Relaxed structures from a DFT study of these cases:
- F in place of one Nb atom 2.2 Å below the Nb(110) surface
- F in place of one Nb atom 4.6 Å below the Nb(110) surface

They can include metastable forms, forms that only their symmetry keeps from distorting, and reference structures, such as a clean host or a free molecule. Many lattices were held, and may come from another functional. Learned potentials proposed many of the starting structures, and made any amorphous part.

A slab (1 F and 47 Nb atoms), relaxed in rev-vdW-DF2 with the first 16 atoms held:
48
Lattice="8.0564 0 0 -2.6855 7.5957 0 0 0 25.1" pbc="T T F"
Nb 4.028 0 5.5
Nb 6.714 0.949 5.5
Nb 1.343 1.899 5.5
Nb 4.028 2.848 5.5
Nb -1.343 3.798 5.5
Nb 1.343 4.747 5.5
Nb 4.028 5.697 5.5
Nb -1.343 6.646 5.5
Nb 0 0 7.826
Nb 2.686 0.949 7.826
Nb 5.371 1.899 7.826
Nb 0 2.848 7.826
Nb 2.686 3.798 7.826
Nb 5.371 4.747 7.826
Nb 0 5.697 7.826
Nb 2.686 6.646 7.826
Nb 4.029 2.849 10.139
Nb 1.345 4.747 10.139
Nb 6.717 0.945 10.162
Nb 1.34 1.893 10.156
Nb -1.343 3.798 10.154
Nb 4.031 5.699 10.161
Nb -1.346 6.647 10.162
Nb 1.345 7.594 10.154
Nb 2.672 0.924 12.474
Nb 5.366 1.9 12.462
Nb -0.012 2.824 12.474
Nb 2.69 3.796 12.45
Nb 5.389 4.763 12.481
Nb 0.009 5.688 12.463
Nb 2.7 6.663 12.48
Nb 5.365 7.581 12.545
Nb 4.023 0.001 14.76
Nb 1.37 1.924 14.787
Nb 4.051 2.827 14.803
Nb -1.327 3.784 14.76
Nb 1.328 4.753 14.804
Nb 4.009 5.656 14.81
Nb 6.731 0.916 14.908
Nb -1.366 6.641 14.911
Nb -0.013 2.872 16.949
Nb 2.73 0.931 16.95
Nb 5.314 1.908 17.045
Nb 2.674 3.763 17.044
Nb 5.416 4.706 17.011
Nb 0.046 5.633 17.046
Nb 2.649 6.663 17.011
F 3.795 5.349 18.361

A slab (1 F and 47 Nb atoms), relaxed in rev-vdW-DF2 with the first 16 atoms held:
48
Lattice="8.0564 0 0 -2.6855 7.5957 0 0 0 25.1" pbc="T T F"
Nb 4.028 0 5.5
Nb 6.714 0.949 5.5
Nb 1.343 1.899 5.5
Nb 4.028 2.848 5.5
Nb -1.343 3.798 5.5
Nb 1.343 4.747 5.5
Nb 4.028 5.697 5.5
Nb -1.343 6.646 5.5
Nb 0 0 7.826
Nb 2.686 0.949 7.826
Nb 5.371 1.899 7.826
Nb 0 2.848 7.826
Nb 2.686 3.798 7.826
Nb 5.371 4.747 7.826
Nb 0 5.697 7.826
Nb 2.686 6.646 7.826
Nb 4.031 2.848 10.146
Nb 1.338 4.749 10.138
Nb 4.03 0 10.152
Nb 6.721 0.947 10.165
Nb 1.341 1.892 10.155
Nb -1.341 3.794 10.151
Nb 4.032 5.704 10.157
Nb -1.343 6.646 10.171
Nb 2.683 3.794 12.426
Nb 0.003 0 12.54
Nb 2.677 0.93 12.49
Nb 5.376 1.892 12.459
Nb -0.011 2.832 12.485
Nb 5.389 4.764 12.478
Nb 0.001 5.7 12.461
Nb 2.697 6.666 12.475
Nb 4.013 0.012 14.787
Nb 1.362 1.945 14.796
Nb 4.037 2.847 14.785
Nb -1.345 3.814 14.791
Nb 1.318 4.761 14.776
Nb 4 5.66 14.783
Nb 6.73 0.944 14.895
Nb -1.364 6.683 14.898
Nb 2.627 6.639 16.896
Nb -0.027 2.915 16.954
Nb 2.632 3.828 17.045
Nb 5.337 4.692 16.951
Nb 2.716 1.042 17.054
Nb 5.319 1.968 17.059
Nb -0.002 5.741 17.11
F -0.577 7.205 18.533

A slab (1 F and 47 Nb atoms), relaxed in rev-vdW-DF2 with the first 16 atoms held:
48
Lattice="8.0564 0 0 -2.6855 7.5957 0 0 0 25.1" pbc="T T F"
Nb 4.028 0 5.5
Nb 6.714 0.949 5.5
Nb 1.343 1.899 5.5
Nb 4.028 2.848 5.5
Nb -1.343 3.798 5.5
Nb 1.343 4.747 5.5
Nb 4.028 5.697 5.5
Nb -1.343 6.646 5.5
Nb 0 0 7.826
Nb 2.686 0.949 7.826
Nb 5.371 1.899 7.826
Nb 0 2.848 7.826
Nb 2.686 3.798 7.826
Nb 5.371 4.747 7.826
Nb 0 5.697 7.826
Nb 2.686 6.646 7.826
Nb 1.328 1.876 10.128
Nb 4.042 2.851 10.134
Nb 1.343 4.76 10.134
Nb 4.027 0.016 10.155
Nb 6.696 0.938 10.17
Nb -1.325 3.801 10.155
Nb 4.031 5.698 10.166
Nb -1.346 6.625 10.17
Nb 2.609 3.685 12.334
Nb 0.029 0.036 12.47
Nb 2.702 0.936 12.469
Nb 5.385 1.917 12.483
Nb -0.014 2.857 12.469
Nb 5.373 4.777 12.515
Nb 0.017 5.713 12.483
Nb 2.717 6.655 12.515
F 3.542 5.004 13.885
Nb 4.019 0.053 14.788
Nb 6.729 0.916 14.848
Nb 1.362 1.919 14.813
Nb 4.058 2.919 14.841
Nb -1.283 3.802 14.788
Nb 1.406 4.794 14.84
Nb -1.373 6.645 14.848
Nb 5.366 4.812 16.846
Nb 2.758 6.656 16.844
Nb 2.733 0.977 17.022
Nb 0.018 2.897 17.022
Nb 0.046 0.056 17.097
Nb 5.391 1.935 17.071
Nb 2.676 3.776 17.118
Nb 0.036 5.722 17.071

A slab (1 F and 47 Nb atoms), relaxed in rev-vdW-DF2 with the first 16 atoms held:
48
Lattice="8.0564 0 0 -2.6855 7.5957 0 0 0 25.1" pbc="T T F"
Nb 4.028 0 5.5
Nb 6.714 0.949 5.5
Nb 1.343 1.899 5.5
Nb 4.028 2.848 5.5
Nb -1.343 3.798 5.5
Nb 1.343 4.747 5.5
Nb 4.028 5.697 5.5
Nb -1.343 6.646 5.5
Nb 0 0 7.826
Nb 2.686 0.949 7.826
Nb 5.371 1.899 7.826
Nb 0 2.848 7.826
Nb 2.686 3.798 7.826
Nb 5.371 4.747 7.826
Nb 0 5.697 7.826
Nb 2.686 6.646 7.826
Nb 1.274 7.498 10.033
Nb -1.308 3.847 10.133
Nb 6.718 0.98 10.178
Nb 1.343 1.917 10.162
Nb 4.056 2.862 10.179
Nb 1.369 4.729 10.17
Nb 4.046 5.703 10.162
Nb -1.369 6.664 10.171
F 4.89 1.217 11.595
Nb 0.055 0.004 12.484
Nb 2.741 1.02 12.485
Nb -0.045 2.835 12.482
Nb 2.674 3.85 12.484
Nb 5.376 4.699 12.482
Nb 0.015 5.716 12.483
Nb 2.736 6.721 12.485
Nb 6.716 1.006 14.743
Nb 4.088 2.865 14.743
Nb 4.042 0.012 14.828
Nb 1.368 1.936 14.783
Nb -1.3 3.852 14.822
Nb 1.385 4.773 14.78
Nb 4.062 5.728 14.783
Nb -1.326 6.691 14.78
Nb 0.043 0.021 17.02
Nb 2.718 0.996 17.027
Nb 5.399 1.93 16.995
Nb 0.023 2.865 17.026
Nb 2.701 3.839 17.019
Nb 5.388 4.768 17.026
Nb 0.036 5.738 17.037
Nb 2.728 6.686 17.027

A slab (1 F and 47 Nb atoms), relaxed in rev-vdW-DF2 with the first 16 atoms held:
48
Lattice="8.0564 0 0 -2.6855 7.5957 0 0 0 25.1" pbc="T T F"
Nb 4.028 0 5.5
Nb 6.714 0.949 5.5
Nb 1.343 1.899 5.5
Nb 4.028 2.848 5.5
Nb -1.343 3.798 5.5
Nb 1.343 4.747 5.5
Nb 4.028 5.697 5.5
Nb -1.343 6.646 5.5
Nb 0 0 7.826
Nb 2.686 0.949 7.826
Nb 5.371 1.899 7.826
Nb 0 2.848 7.826
Nb 2.686 3.798 7.826
Nb 5.371 4.747 7.826
Nb 0 5.697 7.826
Nb 2.686 6.646 7.826
Nb -1.313 3.82 10.107
Nb 1.331 7.56 10.107
Nb 6.688 0.967 10.157
Nb 1.355 1.887 10.156
Nb 4.06 2.826 10.193
Nb 1.38 4.721 10.173
Nb 4.044 5.689 10.156
Nb -1.336 6.642 10.17
F 6.383 1.183 12.437
Nb 2.666 3.812 12.449
Nb 2.8 0.991 12.45
Nb -0.021 2.818 12.451
Nb 5.37 4.626 12.45
Nb 0.033 5.673 12.468
Nb 2.707 6.676 12.451
Nb -2.517 7.477 12.455
Nb 6.688 0.968 14.746
Nb 4.056 2.829 14.73
Nb 1.345 1.893 14.765
Nb -1.325 3.817 14.816
Nb 1.366 4.731 14.76
Nb 4.035 5.696 14.765
Nb -1.339 6.643 14.76
Nb 1.33 7.572 14.815
Nb 8.054 0.002 17.015
Nb 2.674 0.97 17.012
Nb 5.373 1.897 16.991
Nb -0.019 2.832 17.018
Nb 2.666 3.812 16.982
Nb 5.347 4.75 17.012
Nb -0.018 5.71 17.01
Nb 2.694 6.668 17.018
